Relaxed structures: Fm-3m Al(110) on P213 RhSi(110)

11 cells of Al(110) on 4 of RhSi(110), with [3-3-2] along [001]; the film is strained by +0.3% and +0.3% in the plane and +0.0% along its normal. The learned potential PET-MAD placed the film on the substrate, for up to three pairs of terminations. DFT then relaxed up to 6 Å on each side of the interface, with the rest of the substrate held and the rest of the film rigid, and the same atoms of each slab alone.

The interface (Al99Rh64Si64), relaxed in r2SCAN+rVV10:
227
Lattice="9.3552 0 0 0 13.2302 0 0 0 38.4" pbc="T T F"
Si 2.807 6.529 6.726
Si 7.484 6.529 6.726
Si 2.807 13.144 6.726
Si 7.484 13.144 6.726
Si 1.812 3.903 7.338
Si 6.489 3.903 7.338
Rh 0.487 5.916 7.253
Rh 5.164 5.916 7.253
Si 1.812 10.518 7.338
Si 6.489 10.518 7.338
Rh 0.487 12.531 7.253
Rh 5.164 12.531 7.253
Rh 4.106 3.37 7.941
Rh 8.783 3.37 7.941
Rh 4.106 9.985 7.941
Rh 8.783 9.985 7.941
Rh 1.847 1.649 8.124
Rh 6.525 1.649 8.124
Rh 1.847 8.264 8.124
Rh 6.525 8.264 8.124
Si 4.237 1.096 8.661
Si 8.914 1.096 8.661
Si 4.237 7.711 8.661
Si 8.914 7.711 8.661
Rh 2.77 5.67 8.945
Rh 7.447 5.67 8.945
Rh 2.77 12.286 8.945
Rh 7.447 12.286 8.945
Si 0.398 4.977 9.464
Si 5.075 4.977 9.464
Si 0.398 11.592 9.464
Si 5.075 11.592 9.464
Si 2.746 3.285 9.882
Si 7.423 3.285 9.882
Si 2.746 9.9 9.882
Si 7.423 9.9 9.882
Si 1.883 0.624 10.494
Si 6.561 0.624 10.494
Rh 0.469 2.641 10.502
Rh 5.146 2.641 10.502
Si 1.883 7.239 10.494
Si 6.561 7.239 10.494
Rh 0.469 9.256 10.502
Rh 5.146 9.256 10.502
Rh 4.216 6.609 11.151
Rh 8.894 6.609 11.151
Rh 4.216 13.224 11.151
Rh 8.894 13.224 11.151
Rh 1.875 4.952 11.524
Rh 6.553 4.952 11.524
Rh 1.875 11.567 11.524
Rh 6.553 11.567 11.524
Rh 2.792 2.294 12.129
Rh 7.469 2.294 12.129
Si 4.247 4.353 12.129
Si 8.925 4.353 12.129
Rh 2.792 8.909 12.129
Rh 7.469 8.909 12.129
Si 4.247 10.968 12.129
Si 8.925 10.968 12.129
Si 0.43 1.654 12.738
Si 5.108 1.654 12.738
Si 0.43 8.269 12.738
Si 5.108 8.269 12.738
Si 2.769 0 13.174
Si 7.447 0 13.174
Si 2.769 6.615 13.174
Si 7.447 6.615 13.174
Si 1.908 3.916 13.783
Si 6.586 3.916 13.783
Rh 0.453 5.975 13.783
Rh 5.13 5.975 13.783
Si 1.908 10.531 13.783
Si 6.586 10.531 13.783
Rh 0.453 12.59 13.783
Rh 5.13 12.59 13.783
Rh 4.214 3.302 14.411
Rh 8.904 3.311 14.428
Rh 4.217 9.933 14.4
Rh 8.902 9.916 14.422
Rh 6.564 1.644 14.795
Rh 1.869 1.656 14.809
Rh 1.877 8.254 14.773
Rh 6.534 8.262 14.778
Si 4.24 1.045 15.414
Rh 7.481 5.614 15.429
Si 4.202 7.657 15.435
Si 8.918 7.657 15.423
Rh 2.762 12.222 15.44
Si 8.915 1.05 15.465
Rh 2.777 5.587 15.457
Rh 7.49 12.228 15.452
Si 5.076 4.948 16.007
Si 5.124 11.598 15.986
Si 0.447 4.956 16.059
Si 0.422 11.555 16.063
Si 2.734 9.896 16.445
Si 7.411 9.928 16.386
Si 2.761 3.31 16.479
Si 7.44 3.262 16.465
Si 6.52 7.194 17.035
Rh 5.054 9.257 17.044
Si 1.854 0.59 17.078
Rh 5.157 2.622 17.056
Rh 0.445 2.669 17.125
Si 1.896 7.171 17.146
Rh 0.523 9.184 17.094
Si 6.651 0.604 17.19
Rh 4.205 0.003 17.682
Rh 8.892 6.576 17.743
Rh 4.133 6.635 17.787
Rh 8.893 13.199 17.815
Rh 6.428 4.987 18.002
Rh 1.755 11.529 18.12
Rh 6.446 11.53 18.054
Rh 1.822 4.951 18.201
Si 4.045 10.999 18.316
Si 8.696 4.37 18.496
Rh 7.422 8.854 18.544
Rh 2.893 2.317 18.726
Si 4.211 4.42 18.697
Si 8.754 10.975 18.679
Rh 7.489 2.324 18.925
Si 5.199 1.497 19.252
Si 0.402 8.141 19.337
Rh 2.764 9.129 19.437
Al 5.906 6.905 19.635
Si 5.401 9.571 19.633
Al 1.789 0.281 19.664
Si 0.77 2.773 19.657
Al 2.873 6.654 20.072
Al 8.529 0.489 20.334
Al 6.602 4.258 20.424
Al 0.279 5.657 20.424
Al 5.809 12.417 20.359
Al 0.88 10.372 20.631
Al 3.304 11.377 20.724
Al 3.993 3.078 20.853
Al 7.769 9.068 20.876
Al 6.347 1.741 21.597
Al 8.864 3.048 21.813
Al 4.588 5.518 21.923
Al 3.031 8.913 21.918
Al 3.781 0.548 21.952
Al 2.003 4.302 22.047
Al 7.209 6.564 21.985
Al 0.46 7.821 22.027
Al 8.028 11.548 21.956
Al 5.521 10.232 22.097
Al 1.213 12.694 22.098
Al 8.416 0.722 23.29
Al 6.733 4.132 23.256
Al 5.9 12.691 23.334
Al 1.654 1.853 23.359
Al 4.207 2.993 23.441
Al 9.285 5.413 23.356
Al 2.517 6.63 23.372
Al 5.078 7.829 23.38
Al 0.821 10.215 23.375
Al 3.353 11.397 23.434
Al 7.629 9.012 23.476
Al 3.766 0.613 24.8
Al 6.331 1.825 24.77
Al 8.868 3.032 24.782
Al 2.072 4.223 24.818
Al 4.614 5.419 24.771
Al 7.17 6.587 24.8
Al 0.367 7.8 24.829
Al 2.931 9.022 24.827
Al 5.502 10.26 24.842
Al 8.031 11.469 24.775
Al 1.21 12.647 24.824
Al 8.453 0.612 26.209
Al 1.649 1.815 26.209
Al 4.201 3.018 26.209
Al 6.752 4.221 26.209
Al 9.303 5.423 26.209
Al 2.5 6.626 26.209
Al 5.051 7.829 26.209
Al 7.603 9.032 26.209
Al 0.799 10.234 26.209
Al 3.35 11.437 26.209
Al 5.902 12.64 26.209
Al 3.775 0.611 27.645
Al 6.327 1.813 27.645
Al 8.878 3.016 27.645
Al 2.074 4.219 27.645
Al 4.626 5.422 27.645
Al 7.177 6.624 27.645
Al 0.373 7.827 27.645
Al 2.925 9.03 27.645
Al 5.476 10.233 27.645
Al 8.027 11.435 27.645
Al 1.224 12.638 27.645
Al 8.453 0.61 29.013
Al 1.649 1.813 29.013
Al 4.2 3.016 29.013
Al 6.752 4.218 29.013
Al 9.303 5.421 29.013
Al 2.499 6.624 29.013
Al 5.051 7.827 29.013
Al 7.602 9.029 29.013
Al 0.798 10.232 29.013
Al 3.35 11.435 29.013
Al 5.901 12.637 29.013
Al 3.769 0.607 30.479
Al 6.321 1.81 30.479
Al 8.872 3.013 30.479
Al 2.068 4.215 30.479
Al 4.62 5.418 30.479
Al 7.171 6.621 30.479
Al 0.367 7.824 30.479
Al 2.919 9.027 30.479
Al 5.47 10.229 30.479
Al 8.021 11.432 30.479
Al 1.218 12.635 30.479
Al 8.448 0.606 31.79
Al 1.644 1.808 31.79
Al 4.196 3.011 31.79
Al 6.747 4.214 31.79
Al 9.298 5.417 31.79
Al 2.495 6.619 31.79
Al 5.046 7.822 31.79
Al 7.597 9.025 31.79
Al 0.794 10.227 31.79
Al 3.345 11.43 31.79
Al 5.896 12.633 31.79

The strained slab of Fm-3m Al(110) alone (Al99), relaxed in r2SCAN+rVV10:
99
Lattice="9.3552 0 0 0 13.2302 0 0 0 25.6" pbc="T T F"
Al 8.386 0.607 7.144
Al 1.582 1.81 7.144
Al 4.134 3.013 7.144
Al 6.685 4.216 7.144
Al 9.237 5.418 7.144
Al 2.433 6.621 7.144
Al 4.984 7.824 7.144
Al 7.536 9.027 7.144
Al 0.732 10.229 7.144
Al 3.283 11.432 7.144
Al 5.835 12.635 7.144
Al 3.709 0.608 8.499
Al 6.26 1.81 8.499
Al 8.812 3.013 8.499
Al 2.008 4.216 8.499
Al 4.559 5.418 8.499
Al 7.111 6.621 8.499
Al 0.307 7.824 8.499
Al 2.858 9.027 8.499
Al 5.41 10.229 8.499
Al 7.961 11.432 8.499
Al 1.157 12.635 8.499
Al 8.387 0.608 9.94
Al 1.583 1.811 9.94
Al 4.134 3.013 9.94
Al 6.686 4.216 9.94
Al 9.237 5.419 9.94
Al 2.433 6.622 9.94
Al 4.985 7.824 9.94
Al 7.536 9.027 9.94
Al 0.732 10.23 9.94
Al 3.284 11.433 9.94
Al 5.835 12.635 9.94
Al 3.709 0.608 11.36
Al 6.26 1.811 11.36
Al 8.812 3.014 11.36
Al 2.008 4.216 11.36
Al 4.56 5.419 11.36
Al 7.111 6.622 11.36
Al 0.307 7.825 11.36
Al 2.859 9.027 11.36
Al 5.41 10.23 11.36
Al 7.962 11.433 11.36
Al 1.158 12.636 11.36
Al 8.387 0.609 12.794
Al 1.583 1.811 12.794
Al 4.135 3.014 12.794
Al 6.686 4.217 12.794
Al 9.238 5.42 12.794
Al 2.434 6.622 12.794
Al 4.985 7.825 12.794
Al 7.537 9.028 12.794
Al 0.733 10.23 12.794
Al 3.284 11.433 12.794
Al 5.836 12.636 12.794
Al 3.709 0.607 14.229
Al 6.261 1.81 14.229
Al 8.812 3.012 14.229
Al 2.008 4.215 14.229
Al 4.56 5.418 14.229
Al 7.111 6.621 14.229
Al 0.307 7.823 14.229
Al 2.859 9.026 14.229
Al 5.41 10.229 14.229
Al 7.962 11.432 14.229
Al 1.158 12.634 14.229
Al 8.387 0.606 15.598
Al 1.583 1.809 15.598
Al 4.134 3.012 15.598
Al 6.686 4.215 15.598
Al 9.237 5.417 15.598
Al 2.433 6.62 15.598
Al 4.985 7.823 15.598
Al 7.536 9.025 15.598
Al 0.733 10.228 15.598
Al 3.284 11.431 15.598
Al 5.835 12.634 15.598
Al 3.703 0.604 17.064
Al 6.255 1.806 17.064
Al 8.806 3.009 17.064
Al 2.002 4.212 17.064
Al 4.554 5.415 17.064
Al 7.105 6.617 17.064
Al 0.301 7.82 17.064
Al 2.853 9.023 17.064
Al 5.404 10.225 17.064
Al 7.956 11.428 17.064
Al 1.152 12.631 17.064
Al 8.382 0.602 18.374
Al 1.578 1.804 18.374
Al 4.13 3.007 18.374
Al 6.681 4.21 18.374
Al 9.232 5.413 18.374
Al 2.429 6.615 18.374
Al 4.98 7.818 18.374
Al 7.532 9.021 18.374
Al 0.728 10.224 18.374
Al 3.279 11.427 18.374
Al 5.83 12.629 18.374
